Relaxed surfaces of SnIn2Sc3Pd2Co4 (Immm)

Miller indices refer to the conventional cell with roughly a = 4.5 Å, b = 13.4 Å, c = 6.4 Å. A slab's termination, or an adsorbate's site, needn't be the most stable one. Unless it was free, the lattice is the bulk crystal's, which may come from another functional.

A (100) slab (24 Co, 12 In, 12 Pd, 18 Sc and 6 Sn atoms), relaxed in r2SCAN:
72
Lattice="6.2891 0 0 0 13.5634 0 0 0 26.2333" pbc="T T F"
Sn 0 0 7.284
Sc 3.145 0 7.412
In 0 4.425 7.443
In 0 9.138 7.443
Sc 3.145 4.451 7.485
Pd 1.482 6.782 7.539
Pd 4.808 6.782 7.539
Sc 3.145 9.113 7.485
Co 1.507 2.197 7.564
Co 4.783 2.197 7.564
Co 1.507 11.366 7.564
Co 4.783 11.366 7.564
Pd 1.574 0 9.679
Pd 4.716 0 9.679
In 3.145 2.326 9.726
Co 1.595 4.55 9.702
Co 4.695 4.55 9.702
Sc 0 6.782 9.721
Sn 3.145 6.782 9.678
Co 1.595 9.014 9.702
Co 4.695 9.014 9.702
In 3.145 11.237 9.726
Sc 0 2.336 9.757
Sc 0 11.228 9.757
Sn 0 0 11.978
Sc 3.145 0 11.972
Co 1.568 2.221 12
Co 4.721 2.221 12
In 0 4.44 11.982
Sc 3.145 4.44 11.983
Pd 1.575 6.782 11.982
Pd 4.714 6.782 11.982
In 0 9.124 11.982
Sc 3.145 9.124 11.983
Co 1.568 11.343 12
Co 4.721 11.343 12
Sc 0 2.342 14.25
Co 1.576 4.561 14.233
Co 4.713 4.561 14.233
Co 1.576 9.002 14.233
Co 4.713 9.002 14.233
Sc 0 11.221 14.25
Pd 1.57 0 14.251
Pd 4.719 0 14.251
In 3.145 2.342 14.252
Sc 0 6.782 14.261
Sn 3.144 6.782 14.256
In 3.145 11.221 14.252
Sc 3.144 0 16.512
Co 1.55 2.232 16.531
Co 4.739 2.232 16.531
Sc 3.144 4.446 16.476
In 0 4.456 16.507
In 0 9.108 16.507
Sc 3.144 9.118 16.476
Co 1.55 11.331 16.531
Co 4.739 11.331 16.531
Sn 0 0 16.555
Pd 1.571 6.782 16.554
Pd 4.718 6.782 16.554
Pd 1.663 0 18.695
Pd 4.626 0 18.695
Sc 0 2.331 18.748
Co 1.638 4.584 18.669
Co 4.651 4.584 18.669
Co 1.638 8.979 18.669
Co 4.651 8.979 18.669
Sc 0 11.232 18.748
In 3.144 2.357 18.79
Sc 0 6.782 18.822
In 3.144 11.207 18.79
Sn 3.144 6.782 18.95

A (010) slab (8 Co, 4 In, 4 Pd, 6 Sc and 2 Sn atoms), relaxed in r2SCAN with the first 8 atoms held:
24
Lattice="4.5333 0 0 0 6.2891 0 0 0 26.2428" pbc="T T F"
Sn 0 0 12.011
Pd 2.267 1.581 12.011
Sc 0 3.145 12.011
Pd 2.267 4.708 12.011
Co 0 1.568 14.232
Co 0 4.721 14.232
Sc 2.267 0 14.352
In 2.267 3.145 14.361
In 0 0 7.494
Co 2.267 1.462 7.565
Sc 0 3.145 7.559
Co 2.267 4.826 7.564
In 2.267 3.145 9.641
Sc 2.267 0 9.691
Co 0 1.579 9.774
Co 0 4.71 9.774
Sc 0 3.145 16.446
In 0 0 16.453
Co 2.267 1.56 16.603
Co 2.267 4.729 16.604
Pd 0 1.623 18.681
Pd 0 4.667 18.68
Sc 2.267 0 18.801
Sn 2.267 3.144 18.826

A (110) slab (24 Co, 12 In, 12 Pd, 18 Sc and 6 Sn atoms), relaxed in r2SCAN:
72
Lattice="6.2891 0 0 0 14.3009 0 0 0 27.7986" pbc="T T F"
Pd 1.664 13.546 7.667
Pd 4.625 13.546 7.667
In 3.145 1.489 8.145
Sc 0 1.421 8.234
Sc 3.145 8.636 8.28
In 0 8.694 8.255
Co 1.647 3.513 8.985
Co 4.642 3.514 8.985
Co 1.563 10.746 8.957
Co 4.726 10.746 8.957
Sc 0 5.699 9.396
Sn 3.145 5.725 9.389
Sn 0 12.821 9.635
Sc 3.145 12.849 9.7
Co 1.546 0.662 10.323
Co 4.743 0.662 10.323
Co 1.58 7.8 10.272
Co 4.71 7.8 10.272
In 0 2.782 10.999
Sc 3.145 2.766 11.036
In 3.145 9.907 11.04
Sc 0 9.923 11.055
Pd 1.553 5.039 11.617
Pd 4.736 5.039 11.617
Pd 1.575 12.114 11.834
Pd 4.714 12.114 11.834
Sc 0 0.051 12.504
In 3.145 0.066 12.509
In 0 7.216 12.478
Sc 3.145 7.205 12.468
Co 1.574 2.173 13.195
Co 4.715 2.173 13.195
Co 1.565 9.304 13.22
Co 4.724 9.304 13.22
Sc 0 4.309 13.819
Sn 3.145 4.312 13.809
Sn 0 11.391 13.99
Sc 3.145 11.395 13.979
Co 1.58 6.4 14.579
Co 4.709 6.4 14.579
Co 1.571 13.53 14.604
Co 4.718 13.53 14.604
In 0 1.336 15.289
Sc 3.145 1.351 15.295
Sc 0 8.498 15.33
In 3.145 8.488 15.321
Pd 1.569 3.589 15.964
Pd 4.72 3.589 15.964
Pd 1.592 10.664 16.182
Pd 4.697 10.664 16.182
Sc 3.145 5.78 16.743
In 0 5.796 16.758
Sc 0 12.937 16.763
In 3.145 12.921 16.8
Co 1.599 0.74 17.476
Co 4.691 0.74 17.476
Co 1.565 7.903 17.527
Co 4.724 7.903 17.527
Sc 0 2.854 18.098
Sn 3.144 2.882 18.163
Sn 0 9.978 18.41
Sc 3.144 10.004 18.403
Co 1.582 4.958 18.842
Co 4.707 4.958 18.842
Co 1.497 12.19 18.813
Co 4.792 12.19 18.813
In 3.144 7.009 19.544
Sc 0 7.067 19.518
Sc 3.145 14.282 19.565
In 0 14.214 19.654
Pd 1.48 2.157 20.131
Pd 4.809 2.157 20.131

A (121) slab (32 Co, 16 In, 16 Pd, 24 Sc and 8 Sn atoms, net moment 2.7 μB), relaxed in r2SCAN with the first 34 atoms held:
96
Lattice="7.7527 0 0 -2.451 15.4292 0 0 0 27.8312" pbc="T T F"
In 0 3.896 11.675
In -1.226 11.61 11.675
Pd 6.484 6.397 11.992
Pd 5.259 14.112 11.992
Sc 6.427 1.182 12.295
Sc 5.202 8.896 12.295
Co 5.148 3.572 12.543
Co 3.923 11.287 12.543
Sn 3.876 5.962 12.795
Sn 2.651 13.676 12.795
Co 3.83 0.636 13.048
Co 2.604 8.351 13.048
Sc 2.551 3.027 13.296
Sc 1.325 10.742 13.296
Pd 1.269 5.526 13.599
Pd 0.043 13.24 13.599
In 1.226 0.313 13.916
In 0 8.027 13.916
Co -0.047 2.694 14.164
Co -1.272 10.408 14.164
Sc 6.427 5.085 14.412
Sc 5.202 12.8 14.412
Co 5.148 7.476 14.66
Co 3.923 15.191 14.66
In 5.102 2.143 14.908
In 3.876 9.857 14.908
Pd 3.833 4.644 15.224
Pd 2.608 12.359 15.224
Sc 2.551 7.143 15.528
Sc 1.325 14.858 15.528
Co 2.498 1.819 15.776
Co 1.272 9.534 15.776
Sn 1.226 4.208 16.028
Sn 0 11.923 16.028
In 5.253 11.484 7.561
Sc 5.288 0.814 7.964
Co 6.374 3.758 7.973
Sc 3.918 8.718 8.011
Co 3.95 13.724 8.052
Co 4.106 3.208 8.373
In 2.63 5.548 8.406
Co 2.819 11.097 8.394
In 1.327 13.323 8.361
Pd 2.698 0.459 8.815
Pd 1.425 8.05 8.819
Sc 1.289 2.885 9.042
Sc 0.111 10.578 9.028
Co 0.097 5.373 9.304
Co -1.188 13.049 9.257
Sn 0.069 0.03 9.431
Sn -1.206 7.727 9.471
Co 6.473 2.313 9.81
Co 5.254 10.031 9.841
Sc 5.212 4.824 10.106
Sc 3.972 12.468 10.19
Pd 3.911 7.284 10.323
Pd 2.705 14.98 10.344
In 3.873 2.038 10.734
In 2.626 9.755 10.694
Co 2.601 4.427 10.911
Co 1.351 12.134 10.914
Sc 0.102 14.551 11.14
Sc 1.328 6.835 11.176
Co 1.242 1.515 11.408
Co 0.01 9.227 11.411
Co -0.038 6.584 16.313
Co -1.258 14.307 16.316
Sc -0.094 1.3 16.519
Sc -1.321 9.007 16.513
Pd 6.383 3.768 16.879
Pd 5.165 11.484 16.885
In 5.12 6.277 17.119
In 3.885 13.993 17.126
Co 5.056 0.963 17.411
Co 3.833 8.659 17.405
Sc 3.746 3.333 17.59
Sc 2.534 11.04 17.606
Co 2.509 5.755 17.889
Co 1.266 13.497 17.889
In 2.437 0.409 18.177
In 1.209 8.103 18.182
Pd 1.168 2.863 18.46
Pd -0.062 10.594 18.53
Sc -0.086 5.364 18.765
Sc -1.339 13.108 18.777
Co 7.539 0.204 18.86
Co 6.311 7.912 18.87
Sn 6.374 2.481 19.44
Co 4.999 4.774 19.361
Sn 5.099 10.192 19.41
Co 3.774 12.546 19.385
Sc 3.799 7.305 19.644
Sc 2.609 15.056 19.696
Pd 3.726 2.195 19.85
Pd 2.493 9.842 19.877
In 1.332 12.294 20.267
